Relaxed structures from a DFT study of these cases:
- an O vacancy with added N near the interface of amorphous Al2O3 on amorphous InGa3Zn2O8
- an O vacancy near the interface of amorphous Al2O3 on amorphous InGa3Zn2O8

They can include metastable forms and reference structures, such as a clean host or a free molecule. Learned potentials proposed many of the starting structures, and made any amorphous part.

A periodic cell (Al52Ga30In10NO157Zn20, net moment 1 μB), relaxed in r2SCAN:
270
Lattice="11 0 0 0 11 0 0 0 25.3497" pbc="T T T"
Ga 8.365 3.909 0.236
O 7.866 9.385 0.201
O 0.264 9.904 0.283
In 2.512 3.813 0.484
N 5.393 7.166 0.601
Zn 7.564 0.335 0.732
Zn 3.619 0.535 0.67
Ga 9.57 9.075 0.924
Ga 5.488 5.216 0.981
Ga 3.512 7.783 1.041
O 8.99 5.455 1.143
O 5.825 3.159 1.209
O 1.55 7.753 1.191
In 0.04 6.183 1.272
O 8.932 2.811 1.629
O 3.693 5.12 1.568
O 3.355 9.835 1.646
O 2.989 2.122 1.656
Zn 10.868 2.825 1.727
O 0.335 0.943 1.78
Zn 1.404 9.754 1.924
O 8.951 10.531 2.142
O 6.233 0.313 2.179
O 0.754 4.406 2.34
O 9.849 7.782 2.312
Ga 6.01 2.063 2.621
Zn 8.283 6.386 2.727
O 6.033 5.465 2.835
O 3.963 7.739 2.916
O 7.18 7.975 3.004
Ga 10.245 0.341 3.189
Zn 8.614 3.7 3.278
Ga 2.804 1.93 3.448
Zn 4.34 4.549 3.381
Ga 5.644 7.166 3.517
Ga 3.865 9.719 3.469
In 7.249 9.977 3.48
O 0.344 9.794 3.607
O 4.602 2.554 3.832
O 0.897 6.68 3.845
O 7.25 2.43 3.94
O 2.798 0.203 3.962
Ga 10.659 8.038 3.964
Ga 1.212 4.763 4.088
O 9.994 1.833 4.285
O 8.736 5.262 4.299
Zn 2.715 7.096 4.404
O 5.406 9.745 4.452
O 1.748 2.878 4.571
O 3.051 5.183 4.696
O 8.647 10.657 4.917
O 2.932 8.865 5.097
Zn 1.587 10.305 5.126
Ga 8.292 1.507 5.21
O 5.208 7.211 5.301
Ga 5.509 2.521 5.505
O 9.993 7.974 5.639
O 5.993 4.256 5.681
O 0.501 4.651 5.831
Zn 10.707 2.844 5.882
O 6.62 1.144 6.071
Ga 4.591 8.821 6.056
In 7.85 4.985 6.229
Zn 4.846 5.707 6.375
O 8.767 2.831 6.507
In 2.444 3.831 6.522
Zn 10.759 6.312 6.599
O 4.059 2.426 6.695
In 9.122 9.575 6.711
O 0.527 10.284 6.671
O 4.501 10.444 7.019
O 7.079 9.188 7.221
Ga 6.282 10.831 7.346
O 0.971 2.417 7.446
O 1.37 7.054 7.414
O 9.221 5.715 7.515
O 3.625 5.075 7.734
O 6.316 6.019 7.693
Zn 1.516 0.539 7.785
Ga 0.86 8.729 7.756
O 4.188 8.069 7.866
O 8.894 0.255 8.101
Ga 4.456 1.938 8.417
In 8.051 2.217 8.49
O 10.125 8.794 8.454
O 6.136 1.174 8.678
Zn 2.899 6.68 8.691
Ga 3.856 9.809 8.735
In 6.175 7.835 8.793
O 3.169 0.769 8.92
O 1.993 9.611 8.856
Ga 5.486 4.839 8.967
O 7.154 3.992 9.132
Ga 0.389 2.734 9.208
Zn 8.788 5.122 9.282
O 9.674 3.224 9.54
O 4.522 3.304 9.647
O 5.493 9.715 9.665
O 0.254 0.892 9.75
O 1.625 3.961 9.82
Ga 9.595 10.958 9.819
Ga 9.513 7.909 9.927
O 4.858 6.294 9.983
O 7.782 7.353 10.001
Zn 1.913 0.077 10.383
O 10.052 6.23 10.41
Zn 6.307 0.257 10.556
O 8.209 1.026 10.576
O 2.074 6.947 10.585
Ga 3.104 3.354 10.807
O 9.82 9.484 10.986
In 0.754 5.396 11.191
O 3.012 9.804 11.278
O 2.47 1.765 11.513
In 9.169 2.615 11.674
Zn 7.879 6.321 11.737
Ga 4.471 6.362 11.781
Ga 2.207 8.294 11.866
O 3.543 4.678 12.039
O 5.326 1.039 12.052
O 0.014 3.54 12.069
O 8.211 4.466 12.14
O 6.109 6.896 12.431
Zn 3.686 0.171 12.499
O 10.297 1.059 12.807
Ga 1.071 1.562 12.766
Ga 9.878 9.128 12.844
O 3.508 7.485 12.956
O 8.534 7.849 12.974
O 0.655 8.353 12.988
O 0.683 5.664 13.296
Ga 6.197 1.873 13.398
O 1.978 0.059 13.469
Ga 6.771 8.25 13.537
O 8.042 2.121 13.622
O 5.997 3.684 13.675
Al 0.172 4.079 13.841
Zn 4.11 4.127 13.763
Al 7.84 4.1 13.828
O 6.593 10.045 13.773
O 1.386 2.795 14.036
Al 0.737 7.089 14.27
O 9.732 10.036 14.44
Ga 9.463 0.954 14.573
O 9.552 4.04 14.589
O 7.519 5.617 14.792
Al 3.773 7.521 14.795
O 4.224 5.719 14.998
O 5.539 1.371 15.113
O 5.791 7.629 15.088
O 3.413 9.322 15.079
Al 2.043 10.489 15.111
O 2.127 6.842 15.272
O 10.371 7.301 15.331
Al 6.505 10.856 15.307
O 3.329 3.447 15.511
Al 5.897 5.803 15.614
Al 8.81 6.508 15.712
Al 1.523 2.525 15.808
Al 2.562 5.155 15.846
O 8.096 0.387 15.909
O 10.581 1.921 15.879
O 0.858 4.315 15.858
Al 9.99 9.014 15.946
O 2.344 0.962 16.031
O 0.728 9.673 16.024
O 8.304 8.227 16.082
Al 4.839 2.715 16.157
Al 9.875 3.591 16.372
O 5.866 4.143 16.478
O 5.785 9.822 16.516
Al 6.632 8.227 16.73
Al 4.117 9.377 16.724
O 8.172 2.898 16.947
O 9.062 5.209 16.929
O 4.123 7.666 17.018
O 6.744 6.386 17.176
Al 7.388 4.449 17.357
Al 8.059 1.237 17.465
O 2.663 5.318 17.596
O 4.402 1.969 17.656
O 2.977 10.217 17.651
O 1.646 2.59 17.758
Al 1.224 9.647 17.754
Al 2.779 1.047 17.9
Al 2.949 6.99 18.138
O 10.278 9.143 18.087
O 10.426 3.497 18.189
O 1.492 7.981 18.226
O 6.631 0.652 18.325
Al 1.299 4.355 18.348
O 9.459 0.844 18.476
Al 0.025 1.828 18.52
O 6.938 8.56 18.457
O 0.997 0.236 18.569
O 0.23 5.752 18.602
Al 9.566 5.08 18.949
Al 7.347 6.857 18.923
Al 10.849 7.462 18.945
O 7.613 4.797 19.084
O 9.094 6.89 19.076
Al 5.228 1.593 19.208
Al 9.549 10.271 19.329
Al 6.473 10.094 19.36
O 4.823 9.381 19.648
O 3.486 0.973 19.663
O 3.555 6.806 19.766
O 6.04 2.947 20.144
O 1.998 4.255 20.077
O 6.056 6.459 20.082
O 0.575 1.925 20.237
O 8.052 10.098 20.213
Al 1.085 0.175 20.465
Al 6.252 4.729 20.532
O 5.803 0.492 20.614
Al 5.001 7.852 20.617
O 2.204 9.765 20.592
O 9.88 4.723 20.676
O 0.273 7.527 20.669
Al 3.878 10.51 20.66
Al 3.034 5.52 20.833
O 10.534 10.35 20.758
Al 1.399 3.047 21.257
Al 6.663 1.839 21.485
O 4.47 4.662 21.454
Al 0.126 5.856 21.528
Al 1.811 8.173 21.529
O 6.345 8.579 21.614
O 1.877 6.269 21.927
O 3.687 8.177 21.871
Al 7.697 9.583 21.876
O 8.338 2.381 21.975
O 7.272 4.912 22.05
Al 8.973 4.243 22.161
O 1.096 0.43 22.264
O 2.775 2.466 22.278
O 0.496 3.985 22.411
O 4 10.946 22.469
Al 10.707 10.201 22.576
Al 4.214 3.413 22.691
O 9.18 9.072 22.712
O 7.202 0.132 22.817
O 9.863 6.047 22.766
O 5.696 2.454 22.853
Al 2.566 0.827 23.049
O 0.877 8.849 23.018
Al 8.538 1.382 23.458
Al 6.661 5.774 23.483
Al 9.336 7.491 23.55
Al 4.275 7.989 23.488
Al 5.475 10.869 23.494
O 5.095 6.467 23.582
O 10.034 0.49 23.868
O 9.336 3.772 23.956
Al 0.107 3.968 24.096
O 7.67 7.123 24.053
O 5.47 9.211 24.111
O 4.121 3.543 24.45
O 2.925 8.17 24.593
O 2.15 0.528 24.704
Al 5.769 2.611 24.786
O 6.698 4.564 24.83
Al 1.114 8.423 24.771
O 5.158 0.881 24.897
O 7.586 1.904 24.864
O 1.015 5.146 25.029
O 10.356 7.704 24.991
Al 6.649 8.237 25.02
O 0.556 2.586 25.116
Al 0.438 0.748 25.239

A periodic cell (Al52Ga30In10NO157Zn20, net moment 1 μB), relaxed in r2SCAN:
270
Lattice="11 0 0 0 11 0 0 0 25.3497" pbc="T T T"
Ga 8.413 3.744 0.144
O 7.946 9.456 0.083
O 0.279 9.918 0.239
In 2.544 3.918 0.431
Zn 3.633 0.687 0.681
Zn 7.583 0.356 0.751
N 6.571 6.863 0.919
Ga 9.593 9.109 0.878
Ga 5.607 5.197 1.051
O 9.049 5.259 1.103
O 3.742 5.541 1.073
Ga 3.197 7.319 1.111
O 5.791 3.226 1.225
In 10.949 6.15 1.23
O 1.396 7.742 1.239
O 8.978 2.692 1.602
O 3.002 2.304 1.686
Zn 10.921 2.849 1.691
O 3.255 10.099 1.713
O 0.353 0.941 1.755
Zn 1.375 9.931 1.908
O 8.92 10.529 2.13
O 6.241 0.384 2.198
O 9.749 7.769 2.244
O 0.819 4.436 2.305
Zn 8.067 6.519 2.354
Ga 5.997 2.127 2.653
O 3.955 7.812 2.763
O 5.803 5.473 2.974
Ga 10.2 0.379 3.15
Zn 8.626 3.799 3.111
O 7.197 8.002 3.38
Ga 3.776 9.853 3.448
Ga 2.755 2.007 3.461
Ga 5.577 7.238 3.541
In 7.185 10.028 3.513
O 0.261 9.803 3.567
O 0.854 6.713 3.843
O 4.589 2.502 3.907
O 7.264 2.549 3.917
Ga 10.562 8.033 3.899
Zn 4.596 4.523 4.007
O 2.72 0.319 4.075
Ga 1.171 4.806 4.083
O 8.614 5.359 4.121
O 9.997 1.843 4.281
Zn 2.693 7.147 4.364
O 5.303 9.799 4.449
O 1.706 2.949 4.597
O 2.972 5.236 4.721
O 8.593 10.725 4.91
O 2.843 8.926 5.032
Zn 1.456 10.331 5.091
Ga 8.265 1.579 5.161
O 4.972 7.239 5.289
Ga 5.414 2.456 5.614
O 9.982 8.035 5.618
O 5.84 4.261 5.69
O 0.416 4.694 5.821
Zn 10.682 2.86 5.853
In 7.808 5.008 6.035
Ga 4.476 8.9 6.033
O 6.602 1.153 6.072
O 8.707 2.903 6.466
Zn 4.765 5.827 6.51
In 2.354 3.892 6.559
Zn 10.684 6.362 6.566
In 9.075 9.617 6.669
O 0.466 10.335 6.683
O 3.968 2.452 6.767
O 4.463 10.487 7.043
O 7.046 9.201 7.222
O 0.922 2.441 7.443
O 9.094 5.768 7.408
Ga 6.258 10.843 7.374
O 1.261 7.095 7.458
O 6.277 6.013 7.716
Zn 1.513 0.573 7.768
O 3.517 5.118 7.775
Ga 0.783 8.785 7.758
O 4.135 8.098 7.867
O 8.831 0.302 8.059
Ga 4.413 1.963 8.476
In 8.024 2.259 8.454
O 10.05 8.912 8.488
O 6.106 1.215 8.678
Zn 2.814 6.732 8.699
In 6.142 7.857 8.785
O 1.95 9.642 8.848
Ga 3.816 9.832 8.757
O 3.131 0.788 8.963
Ga 5.495 4.858 9.037
Ga 0.354 2.744 9.212
O 7.137 4.002 9.21
Zn 8.752 5.158 9.183
O 9.64 3.251 9.501
O 5.476 9.744 9.65
O 0.214 0.903 9.743
O 4.497 3.34 9.683
O 1.604 3.97 9.808
Ga 9.574 10.931 9.752
Ga 9.469 7.942 9.935
O 4.852 6.325 10.005
O 7.745 7.37 10.005
O 10.033 6.246 10.314
Zn 1.855 0.09 10.396
Zn 6.311 0.269 10.553
O 8.202 1.006 10.555
O 2.044 6.977 10.585
Ga 3.066 3.385 10.83
O 9.807 9.498 11.001
In 0.717 5.431 11.137
O 2.987 9.822 11.265
O 2.453 1.79 11.544
In 9.132 2.594 11.637
Zn 7.868 6.307 11.726
Ga 4.476 6.371 11.802
Ga 2.203 8.307 11.879
O 5.326 1.04 12.049
O 10.987 3.537 11.973
O 3.526 4.701 12.057
O 8.25 4.472 12.163
Zn 3.682 0.182 12.484
O 6.118 6.879 12.453
O 10.304 1.095 12.832
Ga 1.083 1.571 12.817
Ga 9.877 9.125 12.852
O 3.513 7.499 12.958
O 8.545 7.834 12.965
O 0.66 8.351 12.999
O 0.62 5.662 13.262
Ga 6.198 1.872 13.397
O 1.987 0.069 13.482
Ga 6.791 8.24 13.549
O 8.043 2.123 13.618
O 6.004 3.685 13.659
Al 0.076 4.065 13.687
Zn 4.124 4.134 13.767
Al 7.846 4.09 13.839
O 6.615 10.039 13.769
O 1.315 2.87 14.067
Al 0.732 7.068 14.265
O 9.749 10.03 14.448
Ga 9.473 0.949 14.587
O 9.575 4.033 14.605
O 7.534 5.603 14.803
Al 3.78 7.508 14.802
O 4.247 5.715 15.004
O 5.548 1.363 15.108
O 5.812 7.623 15.093
O 3.421 9.311 15.068
Al 2.053 10.479 15.12
O 2.131 6.797 15.245
O 10.382 7.283 15.34
Al 6.523 10.851 15.303
O 3.338 3.436 15.499
Al 5.915 5.798 15.626
Al 8.822 6.493 15.731
Al 1.504 2.52 15.839
O 8.11 0.381 15.909
O 10.591 1.906 15.89
Al 2.598 5.142 15.878
O 2.348 0.961 16.02
Al 10.006 8.998 15.959
O 0.745 9.651 16.026
O 0.909 4.291 16.113
O 8.318 8.216 16.08
Al 4.845 2.702 16.157
Al 9.904 3.576 16.397
O 5.878 4.129 16.477
O 5.805 9.817 16.511
Al 6.65 8.22 16.735
Al 4.138 9.373 16.707
O 8.184 2.878 16.948
O 9.073 5.189 16.939
O 4.139 7.665 17.003
O 6.76 6.379 17.183
Al 7.402 4.425 17.362
Al 8.082 1.219 17.476
O 4.412 1.943 17.648
O 2.748 5.328 17.618
O 2.994 10.202 17.634
O 1.66 2.532 17.794
Al 1.241 9.619 17.756
Al 2.788 1.022 17.906
O 10.294 9.111 18.084
O 10.417 3.457 18.216
Al 1.3 4.35 18.229
Al 2.995 6.997 18.163
O 1.519 7.961 18.234
O 6.651 0.629 18.33
O 9.48 0.812 18.484
O 6.973 8.553 18.457
O 1.017 0.194 18.581
Al 0.046 1.801 18.555
O 0.237 5.734 18.576
Al 7.369 6.848 18.934
Al 9.588 5.054 18.958
Al 10.877 7.432 18.961
O 7.62 4.781 19.086
O 9.114 6.866 19.103
Al 5.239 1.567 19.197
Al 9.578 10.241 19.339
Al 6.501 10.075 19.37
O 3.509 0.933 19.664
O 4.867 9.345 19.686
O 3.585 6.829 19.797
O 2.015 4.249 20.02
O 6.045 2.925 20.12
O 6.088 6.461 20.106
O 8.078 10.075 20.23
O 0.603 1.874 20.261
Al 1.141 0.127 20.469
Al 6.263 4.711 20.517
O 5.812 0.468 20.614
O 2.27 9.719 20.61
O 9.911 4.671 20.677
O 0.324 7.472 20.68
Al 5.032 7.837 20.687
Al 3.938 10.493 20.691
Al 3.061 5.49 20.796
O 10.587 10.304 20.751
Al 1.469 3.026 21.201
O 4.496 4.644 21.425
Al 6.65 1.822 21.469
Al 0.202 5.777 21.529
Al 1.873 8.123 21.545
O 6.36 8.58 21.691
O 8.338 2.308 21.924
O 1.943 6.233 21.928
Al 7.735 9.56 21.897
O 7.301 4.869 22.015
O 3.73 8.137 21.963
Al 8.966 4.154 22.106
O 2.836 2.414 22.21
O 1.159 0.369 22.27
O 0.618 3.975 22.378
O 4.062 10.897 22.518
Al 10.764 10.166 22.57
Al 4.234 3.396 22.663
O 9.248 9.045 22.678
O 5.723 2.462 22.834
O 9.977 5.976 22.794
O 7.214 0.071 22.866
Al 2.623 0.811 23.045
O 0.942 8.808 23.039
Al 8.553 1.339 23.429
Al 6.703 5.713 23.475
Al 9.42 7.451 23.48
Al 4.3 7.883 23.582
Al 5.508 10.762 23.585
O 5.158 6.403 23.679
O 10.07 0.484 23.83
O 9.383 3.668 23.857
O 7.745 7.088 23.913
Al 0.133 3.992 24.036
O 5.472 9.104 24.273
O 4.107 3.476 24.422
O 2.181 0.585 24.703
Al 5.795 2.637 24.747
O 6.756 4.428 24.745
O 2.95 8.017 24.723
O 7.619 1.897 24.847
Al 1.112 8.402 24.795
O 5.213 0.885 24.917
O 1.016 5.181 24.99
O 10.355 7.697 24.967
Al 6.822 8.182 24.99
O 0.564 2.619 25.092
Al 0.453 0.78 25.184

A periodic cell (Al52Ga30In10NO157Zn20, charge +3, net moment 2 μB), relaxed in r2SCAN:
270
Lattice="11 0 0 0 11 0 0 0 25.3497" pbc="T T T"
O 7.713 9.406 0.063
Ga 8.353 3.809 0.28
O 0.295 9.894 0.305
In 2.669 3.353 0.404
Ga 2.513 6.371 0.383
Zn 7.296 0.295 0.541
Zn 3.814 0.228 0.672
Ga 9.424 9.114 0.843
N 5.85 7.277 0.915
Ga 5.543 5.004 1.098
O 3.66 5.169 1.079
O 5.786 3.1 1.204
O 8.771 5.439 1.164
O 1.356 7.574 1.171
In 10.717 6.176 1.258
O 3.196 1.899 1.728
O 9.02 2.796 1.673
O 5.076 7.806 1.739
O 0.357 1.02 1.773
Zn 10.934 2.885 1.766
O 3.223 9.863 1.901
Zn 1.384 9.443 1.956
O 8.901 10.551 2.054
O 6.117 0.275 2.182
O 9.758 7.837 2.248
O 0.666 4.543 2.295
Ga 5.904 2.024 2.664
Zn 8.194 6.247 2.842
O 5.849 5.542 2.894
Ga 10.216 0.367 3.097
Zn 8.685 3.491 3.392
O 7.417 7.877 3.448
In 7.271 9.945 3.381
Ga 2.789 1.945 3.498
O 0.289 9.814 3.579
Ga 3.77 9.923 3.607
Ga 5.712 7.357 3.673
O 4.564 2.591 3.899
Ga 10.518 8.074 3.932
O 7.176 2.346 3.956
Ga 1.135 4.829 4.045
O 0.797 6.751 3.959
Zn 4.624 4.645 4.067
O 5.372 9.331 4.229
O 2.893 0.353 4.349
O 9.88 1.794 4.288
O 1.625 2.925 4.446
O 8.642 5.101 4.353
O 2.912 5.217 4.753
O 8.558 10.587 4.91
O 2.905 8.813 4.984
Zn 1.5 10.274 5.113
Ga 8.172 1.392 5.243
Zn 2.238 7.021 5.293
O 4.994 7.036 5.319
Ga 5.406 2.385 5.591
O 9.849 7.954 5.6
O 5.835 4.197 5.686
O 0.352 4.632 5.77
Zn 10.556 2.845 5.884
O 6.485 0.975 6.057
Ga 4.527 8.7 6.082
In 7.749 4.882 6.264
O 8.615 2.742 6.536
In 2.28 3.789 6.479
Zn 10.577 6.3 6.5
Zn 4.73 5.65 6.631
O 3.936 2.42 6.721
In 8.962 9.483 6.708
O 0.443 10.281 6.654
O 4.414 10.343 6.952
O 1.346 7.123 7.092
O 6.92 9.064 7.159
O 0.861 2.397 7.414
O 9.143 5.626 7.519
Ga 6.173 10.73 7.475
O 3.294 5.091 7.711
Ga 0.764 8.729 7.699
Zn 1.433 0.527 7.754
O 6.268 5.869 7.783
O 4.125 7.972 7.888
O 8.749 0.127 8.141
Ga 4.353 1.944 8.438
O 10.051 8.636 8.373
In 8.017 2.153 8.555
O 6.054 1.214 8.66
Zn 2.784 6.64 8.747
Ga 3.76 9.762 8.707
In 6.128 7.778 8.822
O 1.917 9.508 8.849
O 3.096 0.708 8.87
Ga 0.379 2.702 9.214
Ga 5.621 4.779 9.222
O 7.22 3.926 9.346
Zn 8.849 5.058 9.322
O 5.494 9.776 9.498
O 9.669 3.166 9.552
O 4.468 3.325 9.64
O 0.216 0.841 9.697
O 1.579 3.949 9.834
Ga 9.542 10.942 9.844
Ga 9.476 7.888 9.931
O 4.864 6.264 10.039
O 7.739 7.362 10.022
Zn 1.86 0.037 10.368
O 10.027 6.215 10.417
O 1.994 6.938 10.546
Zn 6.252 0.276 10.555
O 8.165 1.021 10.582
Ga 3.058 3.37 10.827
O 9.83 9.462 10.959
In 0.712 5.374 11.227
O 3.028 9.783 11.211
O 2.435 1.75 11.467
In 9.146 2.615 11.697
Ga 4.489 6.348 11.845
Zn 7.89 6.329 11.77
Ga 2.191 8.289 11.829
O 5.298 1.048 12.046
O 0.007 3.516 12.103
O 3.533 4.674 12.055
O 8.239 4.485 12.168
Zn 3.656 0.174 12.465
O 6.119 6.914 12.454
Ga 1.043 1.572 12.74
O 10.276 1.035 12.784
Ga 9.89 9.138 12.837
O 3.482 7.487 12.935
O 8.544 7.865 12.971
O 0.658 8.345 12.971
O 0.683 5.652 13.317
O 1.954 0.048 13.421
Ga 6.196 1.875 13.391
Ga 6.79 8.28 13.546
O 8.042 2.122 13.627
O 6.009 3.692 13.651
Zn 4.128 4.097 13.765
Al 7.842 4.11 13.846
O 6.618 10.076 13.763
Al 0.178 4.068 13.888
O 1.383 2.761 14.043
Al 0.743 7.093 14.271
O 9.745 10.041 14.437
Ga 9.465 0.952 14.572
O 9.546 4.033 14.62
O 7.526 5.63 14.812
Al 3.77 7.528 14.773
O 4.231 5.727 14.969
O 3.402 9.331 15.045
O 5.554 1.394 15.114
O 5.791 7.651 15.082
Al 2.034 10.498 15.066
O 2.134 6.847 15.279
O 10.385 7.311 15.343
Al 6.524 10.884 15.3
O 3.346 3.434 15.501
Al 5.897 5.828 15.614
Al 8.821 6.522 15.719
Al 1.543 2.504 15.81
O 0.871 4.306 15.835
Al 2.573 5.137 15.8
O 8.112 0.407 15.919
O 10.576 1.912 15.912
Al 9.999 9.028 15.942
O 2.377 0.939 16.028
O 0.744 9.688 16.019
O 8.312 8.24 16.082
Al 4.862 2.727 16.169
Al 9.858 3.582 16.387
O 5.872 4.17 16.476
O 5.789 9.852 16.495
Al 6.633 8.258 16.711
Al 4.122 9.406 16.668
O 8.169 2.924 17.019
O 9.059 5.226 16.96
O 4.125 7.697 17.004
O 6.721 6.424 17.197
Al 7.368 4.485 17.385
Al 8.087 1.244 17.479
O 2.669 5.295 17.548
O 4.457 1.995 17.687
O 1.671 2.584 17.74
Al 1.264 9.684 17.735
O 3.049 10.222 17.699
Al 2.84 1.062 17.901
Al 2.899 6.976 18.02
O 10.296 9.177 18.099
O 10.462 3.525 18.184
O 1.508 8.019 18.213
Al 1.296 4.351 18.303
O 6.671 0.655 18.356
O 6.923 8.614 18.437
O 9.462 0.835 18.522
Al 0.039 1.827 18.499
O 1.041 0.249 18.568
O 0.277 5.801 18.583
Al 9.602 5.148 18.89
Al 7.36 6.927 18.926
Al 10.86 7.517 18.905
O 9.113 6.944 19.033
O 7.566 4.915 19.114
Al 5.303 1.642 19.259
Al 6.533 10.136 19.379
Al 9.553 10.253 19.369
O 3.556 0.99 19.682
O 3.533 6.734 19.658
O 4.982 9.36 19.913
O 2.01 4.231 20.039
O 0.586 1.936 20.213
O 6.114 2.999 20.191
O 6.146 6.649 20.259
O 8.057 9.925 20.292
Al 1.119 0.202 20.441
Al 4.755 7.726 20.471
Al 6.33 4.793 20.568
O 9.935 4.84 20.618
O 0.254 7.622 20.648
O 2.257 9.78 20.598
O 5.912 0.534 20.663
Al 3.92 10.564 20.689
Al 3.016 5.476 20.782
O 10.549 10.424 20.788
Al 1.406 3.043 21.235
Al 0.148 5.939 21.423
Al 6.883 1.874 21.532
O 4.504 4.753 21.469
Al 1.784 8.227 21.512
O 1.876 6.3 21.833
O 8.537 2.677 21.925
O 3.712 8.101 21.884
Al 9.076 4.39 22.127
O 7.336 5.012 22.078
Al 7.915 9.953 22.054
O 1.166 0.503 22.241
O 2.832 2.496 22.221
O 0.524 3.983 22.405
O 3.992 10.953 22.472
Al 4.313 3.378 22.585
Al 10.785 10.338 22.608
O 7.681 0.57 22.656
O 5.839 2.549 22.82
O 9.958 6.06 22.756
O 9.316 9.184 22.781
O 6.481 9.308 22.813
O 0.928 8.953 23.014
Al 2.612 0.894 23.054
Al 8.813 1.746 23.469
Al 6.727 5.775 23.535
Al 9.374 7.536 23.455
Al 5.359 10.562 23.511
Al 4.065 7.92 23.573
O 5.324 6.758 23.724
O 10.208 0.658 23.934
O 9.451 3.755 24.043
O 7.767 7.118 23.97
Al 0.225 4.029 24.096
O 4.181 3.392 24.363
O 2.584 7.609 24.404
Al 6.551 8.349 24.456
O 4.857 9.186 24.555
O 2.279 0.588 24.74
Al 5.852 2.558 24.684
Al 0.966 8.429 24.734
O 5.372 0.766 24.84
O 7.662 2.047 24.872
O 6.662 4.596 24.886
O 10.277 7.722 24.956
O 0.746 2.659 25.129
O 1.127 5.223 25.062
Al 0.534 0.748 25.293
